Relaxed structures from a DFT study of Ru(EtCp)2 adsorbed on bare Si0.5Ge0.5(100), with buckled dimers (p(2×2))

They can include metastable forms and reference structures, such as a clean host or a free molecule. Learned potentials proposed many of the starting structures, and made any amorphous part.

A slab (C14Ge28H34RuSi28), relaxed in r2SCAN+rVV10 with the first 32 atoms held:
105
Lattice="11.0667 0 0 0 11.0667 0 0 0 34" pbc="T T F"
H 3.598 0.842 5.015
H 9.121 0.841 5.006
H 4.704 1.916 5.021
H 10.257 1.954 5.036
H 0.807 3.582 5.037
H 6.372 3.599 5.017
H 1.93 4.685 5.029
H 7.483 4.721 5.046
H 9.133 6.326 5.044
H 3.584 6.371 5
H 4.724 7.489 5.036
H 10.237 7.505 5.044
H 0.831 9.102 5.049
H 6.342 9.119 5.042
H 1.928 10.234 5.017
H 7.467 10.225 5.018
Ge 2.767 0 5.959
Ge 8.3 0 5.959
Si 0 2.767 5.959
Ge 5.533 2.767 5.959
Ge 2.767 5.533 5.959
Si 8.3 5.533 5.959
Si 0 8.3 5.959
Si 5.533 8.3 5.959
Si 1.383 1.383 7.343
Ge 6.917 1.383 7.343
Si 4.15 4.15 7.343
Ge 9.683 4.15 7.343
Si 1.383 6.917 7.343
Si 6.917 6.917 7.343
Ge 4.15 9.683 7.343
Ge 9.683 9.683 7.343
Si 2.72 2.828 8.683
Si 0.042 5.52 8.696
Ge 5.532 5.531 8.72
Ge 2.771 8.256 8.737
Si 8.243 8.31 8.695
Si 5.54 11.062 8.719
Ge 0.012 0.027 8.766
Ge 8.351 2.716 8.779
Ge 4.097 1.393 10.003
Si 6.952 4.154 10.028
Ge 9.662 6.905 9.988
Si 1.366 4.171 10.135
Si 1.421 9.668 10.052
Si 9.727 1.378 10.23
Ge 4.171 6.909 10.239
Ge 6.86 9.66 10.171
Si 8.264 5.531 11.348
Ge 5.564 2.8 11.389
Ge 11.044 8.318 11.384
Si 2.764 11.043 11.371
Si 0.075 2.763 11.537
Ge 8.344 11 11.602
Ge 2.7 5.55 11.661
Si 5.495 8.313 11.68
Si 1.475 1.298 12.779
Ge 9.658 4.199 12.819
Ge 6.932 1.426 12.945
Si 7.024 6.891 12.864
Si 9.725 9.537 12.905
Si 3.967 9.704 12.937
Ge 4.078 4.02 13.029
Ge 1.428 7.165 13.084
Si 4.791 0.675 13.616
Si 10.378 6.318 13.644
Si 6.173 4.879 13.698
H 9.633 1.275 14.045
Si 0.303 10.774 14.041
Ge 7.937 3.214 14.324
Ge 3.096 2.203 14.429
Ge 8.689 7.867 14.415
Ge 2.219 9.036 14.645
C 10.137 0.986 14.976
H 0.196 2.96 15.267
C 10.656 2.186 15.718
H 8.462 10.771 15.868
C 9.162 0.516 16.021
H 5.734 3.272 16.407
H 6.107 0.35 16.471
H 7.49 5.357 16.525
Ru 8.585 2.593 16.7
H 4.629 1.186 16.95
H 1.706 3.792 16.89
C 10.642 1.927 17.106
C 6.567 3.369 17.09
C 7.496 4.476 17.15
C 5.431 0.538 17.309
C 9.693 0.857 17.293
H 0.233 4.6 17.43
H 4.98 10.658 17.607
C 1.022 3.907 17.733
C 6.902 2.439 18.114
C 0.442 2.56 18.148
H 9.44 0.405 18.242
C 8.395 4.23 18.215
H 1.267 1.863 18.346
C 6.185 1.175 18.469
H 9.207 4.873 18.518
H 1.579 4.359 18.554
C 8.041 2.98 18.8
H 6.91 0.467 18.883
H 10.956 2.647 19.088
H 5.484 1.396 19.283
H 8.541 2.506 19.633

A slab (C14Ge28H34RuSi28), relaxed in r2SCAN+rVV10 with the first 32 atoms held:
105
Lattice="11.0667 0 0 0 11.0667 0 0 0 34" pbc="T T F"
H 3.598 0.842 5.015
H 9.121 0.841 5.006
H 4.704 1.916 5.021
H 10.257 1.954 5.036
H 0.807 3.582 5.037
H 6.372 3.599 5.017
H 1.93 4.685 5.029
H 7.483 4.721 5.046
H 9.133 6.326 5.044
H 3.584 6.371 5
H 4.724 7.489 5.036
H 10.237 7.505 5.044
H 0.831 9.102 5.049
H 6.342 9.119 5.042
H 1.928 10.234 5.017
H 7.467 10.225 5.018
Ge 2.767 0 5.959
Ge 8.3 0 5.959
Si 0 2.767 5.959
Ge 5.533 2.767 5.959
Ge 2.767 5.533 5.959
Si 8.3 5.533 5.959
Si 0 8.3 5.959
Si 5.533 8.3 5.959
Si 1.383 1.383 7.343
Ge 6.917 1.383 7.343
Si 4.15 4.15 7.343
Ge 9.683 4.15 7.343
Si 1.383 6.917 7.343
Si 6.917 6.917 7.343
Ge 4.15 9.683 7.343
Ge 9.683 9.683 7.343
Si 2.715 2.826 8.673
Si 0.045 5.526 8.704
Ge 5.546 5.515 8.725
Ge 2.774 8.251 8.743
Si 8.241 8.322 8.687
Si 5.538 11.056 8.715
Ge 0.005 0.035 8.758
Ge 8.347 2.72 8.787
Ge 4.094 1.391 9.979
Ge 9.627 6.897 9.976
Si 1.406 9.675 10.037
Si 6.94 4.125 10.063
Si 1.369 4.157 10.139
Si 9.736 1.385 10.234
Ge 4.188 6.898 10.235
Ge 6.886 9.682 10.175
Si 2.753 11.043 11.349
Ge 5.504 2.77 11.4
Si 8.258 5.533 11.363
Ge 11.033 8.325 11.368
Ge 8.328 0.003 11.637
Si 0.047 2.784 11.56
Ge 2.753 5.489 11.65
Si 5.546 8.299 11.653
Si 1.506 1.374 12.821
Si 4.054 9.741 12.841
Ge 9.615 4.194 12.868
Si 7.033 6.868 12.863
Ge 6.99 1.552 13.017
Ge 4.163 4 13.031
Ge 1.435 7.103 12.983
Si 9.64 9.542 12.962
Si 4.87 0.711 13.611
Si 10.385 6.305 13.631
Si 0.626 10.43 13.572
Si 6.165 4.963 13.978
Ge 8.683 7.838 14.44
Ge 2.334 8.94 14.445
Ge 3.153 2.198 14.493
Ge 7.958 3.286 14.558
H 4.161 7.063 15.078
H 1.747 4.9 15.304
C 4.421 6.24 15.729
H 6.672 6.38 15.93
H 5.718 8.974 15.883
C 5.788 5.735 15.951
H 1.711 6.444 16.133
H 5.809 10.726 16.097
C 2.018 5.4 16.244
C 3.506 5.354 16.365
C 5.832 9.768 16.624
C 5.652 4.629 16.902
C 4.273 4.377 17.081
H 6.825 9.669 17.066
H 3.75 9.777 17.173
H 6.473 4.043 17.285
H 0.195 4.853 17.261
H 1.484 3.667 17.435
C 1.272 4.737 17.392
H 3.855 3.575 17.669
C 4.724 9.703 17.667
Ru 4.78 6.387 17.828
H 1.553 5.183 18.349
H 4.801 10.57 18.335
C 4.741 8.466 18.51
H 2.57 8.005 18.758
H 6.923 8.078 18.868
C 3.595 7.765 19.001
C 5.894 7.809 19.062
C 4.036 6.689 19.836
C 5.464 6.729 19.882
H 3.404 5.98 20.348
H 6.102 6.047 20.423

A slab (C14Ge28H34RuSi28), relaxed in r2SCAN+rVV10 with the first 32 atoms held:
105
Lattice="11.0667 0 0 0 11.0667 0 0 0 34" pbc="T T F"
H 3.598 0.842 5.015
H 9.121 0.841 5.006
H 4.704 1.916 5.021
H 10.257 1.954 5.036
H 0.807 3.582 5.037
H 6.372 3.599 5.017
H 1.93 4.685 5.029
H 7.483 4.721 5.046
H 9.133 6.326 5.044
H 3.584 6.371 5
H 4.724 7.489 5.036
H 10.237 7.505 5.044
H 0.831 9.102 5.049
H 6.342 9.119 5.042
H 1.928 10.234 5.017
H 7.467 10.225 5.018
Ge 2.767 0 5.959
Ge 8.3 0 5.959
Si 0 2.767 5.959
Ge 5.533 2.767 5.959
Ge 2.767 5.533 5.959
Si 8.3 5.533 5.959
Si 0 8.3 5.959
Si 5.533 8.3 5.959
Si 1.383 1.383 7.343
Ge 6.917 1.383 7.343
Si 4.15 4.15 7.343
Ge 9.683 4.15 7.343
Si 1.383 6.917 7.343
Si 6.917 6.917 7.343
Ge 4.15 9.683 7.343
Ge 9.683 9.683 7.343
Si 2.709 2.825 8.672
Si 0.039 5.521 8.699
Ge 5.542 5.522 8.719
Ge 2.768 8.258 8.739
Si 8.246 8.323 8.689
Si 5.545 11.062 8.716
Ge 0.007 0.03 8.767
Ge 8.349 2.716 8.79
Ge 4.088 1.391 9.977
Si 6.946 4.142 10.05
Ge 9.645 6.907 9.976
Si 1.344 4.141 10.134
Si 1.405 9.666 10.054
Si 9.732 1.379 10.246
Ge 4.185 6.909 10.225
Ge 6.905 9.699 10.177
Ge 5.519 2.784 11.384
Si 8.267 5.541 11.353
Ge 11.02 8.324 11.388
Si 2.755 11.047 11.352
Si 0.045 2.757 11.586
Ge 2.704 5.513 11.605
Si 5.543 8.329 11.626
Ge 8.362 11.053 11.681
Si 1.494 1.3 12.824
Si 7.038 6.933 12.843
Si 4.052 9.732 12.849
Ge 9.607 4.205 12.867
Ge 6.962 1.549 13.006
Ge 4.057 4.022 13.009
Ge 1.448 7.105 13.002
Si 9.718 9.524 12.99
Si 4.844 0.707 13.62
Si 6.155 4.92 13.606
Si 10.395 6.31 13.642
Si 0.606 10.471 13.935
Ge 3.124 2.21 14.461
Ge 7.824 3.394 14.49
Ge 8.688 7.833 14.472
Ge 2.44 8.844 14.514
H 9.62 1.438 14.9
C 9.906 0.706 15.642
H 7.204 10.459 15.552
C 0.216 0.205 15.842
H 1.086 0.875 15.774
H 10.273 4.309 16.14
H 7.228 1.021 16.203
H 0.91 3.876 16.235
C 9.024 11.003 16.449
C 7.533 11.058 16.413
H 0.639 6.33 16.546
C 0.063 4.253 16.82
C 0.122 10.308 16.944
C 9.824 10.124 17.25
C 0.392 5.646 17.361
H 0.958 9.763 17.355
Ru 10.433 1.161 17.648
H 5.771 10.662 17.592
C 6.851 10.542 17.672
H 7.053 9.48 17.828
C 10.812 3.282 17.911
H 10.608 6.063 17.905
H 8.585 3.355 18.039
H 1.246 5.61 18.04
H 9.435 9.428 17.976
C 9.517 2.97 18.427
H 1.767 2.537 18.534
H 7.194 0.023 18.552
C 0.698 2.531 18.689
C 9.666 2.023 19.488
C 11.061 1.769 19.662
H 8.865 1.589 20.066
H 0.431 1.095 20.381

A slab (C14Ge28H34RuSi28), relaxed in r2SCAN+rVV10 with the first 32 atoms held:
105
Lattice="11.0667 0 0 0 11.0667 0 0 0 34" pbc="T T F"
H 3.598 0.842 5.015
H 9.121 0.841 5.006
H 4.704 1.916 5.021
H 10.257 1.954 5.036
H 0.807 3.582 5.037
H 6.372 3.599 5.017
H 1.93 4.685 5.029
H 7.483 4.721 5.046
H 9.133 6.326 5.044
H 3.584 6.371 5
H 4.724 7.489 5.036
H 10.237 7.505 5.044
H 0.831 9.102 5.049
H 6.342 9.119 5.042
H 1.928 10.234 5.017
H 7.467 10.225 5.018
Ge 2.767 0 5.959
Ge 8.3 0 5.959
Si 0 2.767 5.959
Ge 5.533 2.767 5.959
Ge 2.767 5.533 5.959
Si 8.3 5.533 5.959
Si 0 8.3 5.959
Si 5.533 8.3 5.959
Si 1.383 1.383 7.343
Ge 6.917 1.383 7.343
Si 4.15 4.15 7.343
Ge 9.683 4.15 7.343
Si 1.383 6.917 7.343
Si 6.917 6.917 7.343
Ge 4.15 9.683 7.343
Ge 9.683 9.683 7.343
Si 2.709 2.83 8.674
Si 0.041 5.527 8.705
Ge 5.54 5.517 8.725
Ge 2.767 8.256 8.742
Si 8.245 8.322 8.685
Si 5.542 11.058 8.713
Ge 0.009 0.035 8.761
Ge 8.349 2.719 8.788
Ge 4.106 1.408 9.971
Ge 9.656 6.931 9.981
Si 1.418 9.69 10.048
Si 1.348 4.145 10.145
Si 6.967 4.155 10.056
Si 9.735 1.381 10.238
Ge 4.165 6.887 10.23
Ge 6.887 9.678 10.17
Si 2.778 11.064 11.347
Ge 5.557 2.768 11.387
Si 8.295 5.551 11.356
Ge 0.02 8.32 11.393
Si 0.035 2.769 11.587
Si 5.535 8.286 11.625
Ge 8.361 11.032 11.638
Ge 2.707 5.492 11.65
Si 1.488 1.322 12.83
Si 4.037 9.693 12.83
Ge 9.596 4.215 12.862
Si 7.018 6.882 12.854
Ge 6.985 1.49 13.006
Ge 4.08 3.963 13.017
Ge 1.358 7.062 13.012
Si 9.637 9.485 12.979
Si 4.875 0.635 13.614
Si 6.196 4.829 13.62
Si 0.637 10.347 13.581
Si 10.416 6.179 13.988
Ge 3.17 2.129 14.482
Ge 7.886 3.295 14.487
Ge 8.613 7.84 14.495
Ge 2.366 8.863 14.463
H 1.325 4.022 15.147
H 3.79 6.135 15.423
C 1.069 4.859 15.781
H 9.881 4.784 15.931
H 10.903 2.071 15.95
C 10.78 5.409 15.954
H 11.03 0.317 16.152
H 3.764 4.59 16.249
C 3.48 5.641 16.355
C 1.991 5.726 16.432
C 10.864 1.26 16.682
C 10.921 6.528 16.892
H 9.853 1.227 17.09
C 1.235 6.737 17.111
H 10.108 7.148 17.234
H 1.847 1.461 17.308
H 5.285 6.139 17.429
C 4.208 6.284 17.526
H 4.024 7.359 17.564
H 1.66 7.536 17.699
C 0.853 1.448 17.764
Ru 0.63 4.757 17.869
H 0.835 0.586 18.442
H 3.885 5.846 18.474
C 0.685 2.688 18.584
H 9.533 2.983 18.688
C 10.52 3.297 18.995
H 2.794 3.252 19.063
C 1.739 3.449 19.184
C 10.808 4.408 19.839
C 1.161 4.511 19.951
H 10.083 5.063 20.295
H 1.702 5.253 20.518
